Relaxed point defects in InAsO3ICu (P-1)

Each is one defect in a periodic cell, named by the atoms that it adds and removes. Nearby atoms may have rearranged, and its site needn't be the most stable one. Unless it was free, the lattice is the bulk crystal's, which may come from another functional.

N in place of one O atom (As16Cu16I16In16NO47, charge -1), loosely relaxed in r2SCAN+rVV10:
112
Lattice="8.2621 -6.6226 0.3632 8.4061 6.7835 -0.4191 -0.0644 -1.9243 18.8195" pbc="T T T"
O 9.386 -0.756 0.343
O 13.538 -0.717 0.321
O 5.235 2.611 0.317
O 9.391 2.664 0.304
O 1.037 -0.836 0.403
O 5.218 -0.796 0.393
O 5.157 -4.087 0.71
O 9.32 -4.045 0.698
In 7.317 2.649 0.874
In 11.482 2.678 0.868
In 3.128 -0.762 1.029
In 7.322 -0.727 1.019
In 11.465 -0.674 1.029
In 15.605 -0.636 0.984
In 7.243 -4.054 1.264
In 11.413 -4 1.253
O 7.168 4.425 2.126
O 11.547 1.09 2.334
O 3.315 0.972 2.396
O 7.501 1.014 2.37
O 7.083 -2.294 2.523
O 11.382 -2.264 2.489
O 2.956 -2.312 2.551
O 7.448 -5.674 2.756
O 9.346 -0.693 3.038
O 13.583 -0.429 3
O 1.051 -0.662 3.144
O 5.216 -0.623 3.129
As 8.46 0.63 3.823
As 14.464 -1.668 3.908
As 4.201 0.65 3.888
As 12.426 0.753 3.892
As 2.076 -1.839 4.021
As 6.26 -1.792 4.015
As 10.516 -1.765 4.032
As 8.266 -6.03 4.279
O 3.14 -0.561 4.722
O 7.326 -0.516 4.687
O 15.613 -0.471 4.655
N 11.477 -0.47 4.754
I 7.273 2.848 7.217
I 11.444 2.883 7.208
I 13.491 -0.442 7.444
I 0.987 -0.562 7.48
I 5.153 -0.522 7.464
I 9.321 -0.477 7.46
I 7.2 -3.862 7.613
I 11.371 -3.833 7.601
Cu 5.209 1.887 8.575
Cu 9.377 1.929 8.558
Cu 7.269 -1.453 8.745
Cu 11.423 -1.418 8.734
Cu 15.573 -1.352 8.72
Cu 3.087 -1.508 8.763
Cu 5.141 -4.822 8.966
Cu 9.305 -4.777 8.951
Cu 7.302 3.015 9.807
Cu 11.467 3.052 9.797
Cu 1.014 -0.387 10.047
Cu 5.182 -0.343 10.03
Cu 9.336 -0.304 10.017
Cu 13.521 -0.263 10.002
Cu 7.227 -3.693 10.202
Cu 11.394 -3.652 10.191
I 5.235 2.068 11.175
I 9.402 2.105 11.166
I 3.115 -1.326 11.336
I 7.275 -1.291 11.323
I 11.445 -1.243 11.308
I 15.623 -1.208 11.298
I 5.163 -4.636 11.572
I 9.33 -4.601 11.553
O 13.477 -1.184 14.042
O 0.969 -1.329 14.097
O 5.122 -1.297 14.086
O 9.295 -1.229 14.059
As 8.319 4.243 14.513
As 2.025 -0.05 14.803
As 6.189 -0.019 14.781
As 10.358 0.047 14.761
As 14.545 0.078 14.755
As 4.065 -2.501 14.929
As 8.249 -2.457 14.884
As 12.409 -2.4 14.86
O 11.394 -1.129 15.634
O 15.558 -1.112 15.639
O 3.051 -1.224 15.692
O 7.219 -1.198 15.658
O 9.214 3.917 15.996
O 5.306 0.46 16.241
O 9.468 0.516 16.222
O 13.648 0.556 16.209
O 13.298 -2.745 16.34
O 4.964 -2.828 16.409
O 9.143 -2.788 16.364
O 9.388 -6.197 16.618
In 5.186 2.244 17.519
In 9.356 2.286 17.523
In 13.462 -1.006 17.745
In 0.97 -1.124 17.812
In 5.145 -1.087 17.8
In 9.314 -1.046 17.765
In 5.125 -4.458 17.933
In 9.298 -4.417 17.902
O 7.276 2.277 18.044
O 11.447 2.32 18.047
O 7.214 -4.427 18.442
O 11.377 -4.393 18.409
O 3.057 -1.054 18.422
O 7.232 -1.018 18.394
O 11.391 -0.975 18.365
O 15.552 -0.932 18.366

N in place of one O atom (As16Cu16I16In16NO47, charge +1), loosely relaxed in r2SCAN+rVV10:
112
Lattice="8.2621 -6.6226 0.3632 8.4061 6.7835 -0.4191 -0.0644 -1.9243 18.8195" pbc="T T T"
O 5.246 2.61 0.335
O 9.414 2.666 0.329
O 1.064 -0.84 0.371
O 5.226 -0.805 0.367
O 13.574 -0.719 0.395
O 9.404 -0.759 0.497
O 5.181 -4.062 0.703
O 9.339 -4.071 0.709
In 11.511 2.711 0.826
In 7.334 2.671 0.855
In 3.142 -0.774 0.974
In 7.281 -0.733 0.994
In 11.515 -0.688 0.998
In 15.672 -0.65 0.962
In 7.257 -4.064 1.239
In 11.432 -4.062 1.208
O 7.18 4.431 2.145
O 11.776 1.092 2.311
O 3.361 0.951 2.376
O 7.571 1.01 2.427
O 2.974 -2.299 2.524
O 11.203 -2.326 2.544
O 7.281 -2.266 2.557
O 7.321 -5.697 2.767
O 1.036 -0.628 3.114
O 5.32 -0.632 3.114
O 13.326 -0.773 3.287
O 9.805 -0.201 3.444
As 4.239 0.623 3.869
As 12.478 0.706 3.865
As 10.331 -1.989 3.995
As 2.07 -1.823 3.978
As 6.32 -1.824 3.989
As 14.617 -1.787 4.03
As 8.232 0.869 4.016
As 8.252 -5.996 4.242
N 10.881 -0.259 4.497
O 15.585 -0.409 4.638
O 3.173 -0.581 4.671
O 7.458 -0.579 4.675
I 11.394 2.897 7.15
I 7.242 2.849 7.225
I 13.437 -0.453 7.347
I 0.985 -0.552 7.438
I 5.133 -0.527 7.448
I 11.328 -3.824 7.546
I 9.295 -0.498 7.477
I 7.155 -3.866 7.575
Cu 5.181 1.89 8.585
Cu 9.361 1.927 8.557
Cu 7.223 -1.466 8.735
Cu 11.417 -1.431 8.733
Cu 15.594 -1.358 8.655
Cu 3.064 -1.506 8.755
Cu 5.074 -4.813 8.95
Cu 9.253 -4.768 8.96
Cu 11.428 3.08 9.744
Cu 7.297 3.01 9.823
Cu 13.492 -0.28 9.929
Cu 1.005 -0.395 10.03
Cu 5.17 -0.343 10.031
Cu 9.318 -0.334 10.035
Cu 11.358 -3.646 10.14
Cu 7.191 -3.672 10.167
I 9.392 2.102 11.15
I 15.581 -1.199 11.234
I 5.198 2.072 11.158
I 3.096 -1.326 11.317
I 7.254 -1.305 11.321
I 11.441 -1.258 11.29
I 5.121 -4.652 11.515
I 9.298 -4.591 11.53
O 0.969 -1.298 14.09
O 5.157 -1.266 14.086
O 9.292 -1.287 14.113
O 13.48 -1.228 14.068
As 8.33 4.252 14.478
As 14.543 0.057 14.743
As 2.04 -0.028 14.78
As 6.233 -0.013 14.793
As 10.361 -0.001 14.781
As 4.079 -2.478 14.883
As 12.42 -2.434 14.893
As 8.243 -2.484 14.96
O 15.575 -1.113 15.639
O 3.064 -1.21 15.663
O 7.217 -1.207 15.715
O 11.401 -1.166 15.666
O 9.224 3.907 15.969
O 13.66 0.541 16.214
O 5.328 0.477 16.253
O 9.484 0.484 16.255
O 4.96 -2.828 16.383
O 13.308 -2.755 16.395
O 9.141 -2.782 16.465
O 9.427 -6.173 16.624
In 5.211 2.247 17.523
In 9.374 2.279 17.473
In 0.979 -1.134 17.748
In 13.493 -1.011 17.749
In 5.165 -1.096 17.75
In 9.331 -1.054 17.814
In 5.136 -4.462 17.872
In 9.307 -4.417 17.934
O 11.461 2.31 18.019
O 7.298 2.275 18.056
O 3.076 -1.069 18.38
O 7.246 -1.016 18.443
O 11.413 -0.982 18.394
O 15.573 -0.942 18.36
O 7.228 -4.42 18.453
O 11.394 -4.378 18.478

N in place of one O atom (As16Cu16I16In16NO47, atomic moments summing to 0.5 μB), loosely relaxed in r2SCAN+rVV10:
112
Lattice="8.2621 -6.6226 0.3632 8.4061 6.7835 -0.4191 -0.0644 -1.9243 18.8195" pbc="T T T"
O 5.253 2.615 0.297
O 9.414 2.687 0.323
O 1.061 -0.823 0.374
O 5.235 -0.785 0.361
O 9.397 -0.747 0.428
O 13.559 -0.711 0.4
O 9.336 -4.07 0.667
O 5.186 -4.04 0.694
In 11.514 2.73 0.833
In 7.328 2.678 0.86
In 3.151 -0.754 0.974
In 7.302 -0.703 0.994
In 11.478 -0.68 1.039
In 15.657 -0.632 0.973
In 7.267 -4.037 1.239
In 11.433 -4.042 1.198
O 7.15 4.464 2.154
O 11.844 1.156 2.289
O 3.404 0.943 2.371
O 7.511 1.058 2.376
O 2.949 -2.276 2.521
O 11.257 -2.348 2.451
O 7.284 -2.247 2.523
O 7.329 -5.67 2.768
O 5.312 -0.68 3.15
O 1.034 -0.594 3.112
O 9.745 -0.02 3.223
O 13.332 -0.691 3.321
As 4.272 0.612 3.871
As 12.334 0.711 3.906
As 8.332 0.918 3.926
As 2.059 -1.794 3.98
As 6.427 -1.795 4.014
As 14.595 -1.74 4.048
As 8.252 -5.961 4.247
As 10.876 -2.202 4.19
N 10.707 -0.329 4.247
O 7.5 -0.503 4.649
O 3.159 -0.558 4.683
O 15.605 -0.383 4.657
I 7.203 2.808 7.232
I 11.382 2.848 7.207
I 13.425 -0.483 7.395
I 0.947 -0.607 7.468
I 5.129 -0.564 7.463
I 9.297 -0.529 7.457
I 7.147 -3.909 7.613
I 11.318 -3.872 7.615
Cu 5.145 1.838 8.616
Cu 9.306 1.878 8.565
Cu 7.229 -1.513 8.748
Cu 11.392 -1.473 8.738
Cu 15.535 -1.418 8.714
Cu 3.054 -1.542 8.759
Cu 5.073 -4.858 8.976
Cu 9.239 -4.822 8.97
Cu 7.24 2.953 9.818
Cu 11.387 3 9.807
Cu 0.971 -0.399 10.05
Cu 5.147 -0.368 10.044
Cu 9.298 -0.33 10.023
Cu 13.448 -0.311 10
Cu 7.189 -3.739 10.214
Cu 11.347 -3.702 10.196
I 5.188 2.017 11.217
I 9.347 2.063 11.179
I 3.075 -1.357 11.327
I 7.233 -1.317 11.326
I 11.398 -1.285 11.313
I 15.565 -1.229 11.275
I 5.101 -4.681 11.562
I 9.286 -4.639 11.581
O 0.981 -1.306 14.075
O 5.159 -1.256 14.068
O 9.316 -1.243 14.088
O 13.488 -1.216 14.065
As 8.34 4.254 14.48
As 2.047 -0.027 14.769
As 6.229 0.011 14.772
As 10.385 0.033 14.778
As 14.551 0.067 14.752
As 4.094 -2.472 14.88
As 8.259 -2.449 14.924
As 12.429 -2.419 14.902
O 15.59 -1.105 15.632
O 3.074 -1.207 15.652
O 7.231 -1.175 15.676
O 11.412 -1.143 15.665
O 9.236 3.916 15.967
O 5.328 0.493 16.226
O 9.494 0.51 16.241
O 13.665 0.545 16.215
O 4.983 -2.815 16.371
O 9.152 -2.763 16.417
O 13.329 -2.731 16.39
O 9.425 -6.173 16.597
In 5.203 2.263 17.527
In 9.373 2.293 17.493
In 5.175 -1.077 17.745
In 0.974 -1.121 17.753
In 9.338 -1.037 17.799
In 13.48 -0.999 17.778
In 5.147 -4.448 17.88
In 9.312 -4.405 17.909
O 11.467 2.33 18.014
O 7.296 2.293 18.055
O 7.234 -4.405 18.429
O 11.39 -4.366 18.421
O 3.079 -1.057 18.37
O 7.254 -1 18.402
O 11.407 -0.968 18.401
O 15.565 -0.932 18.362
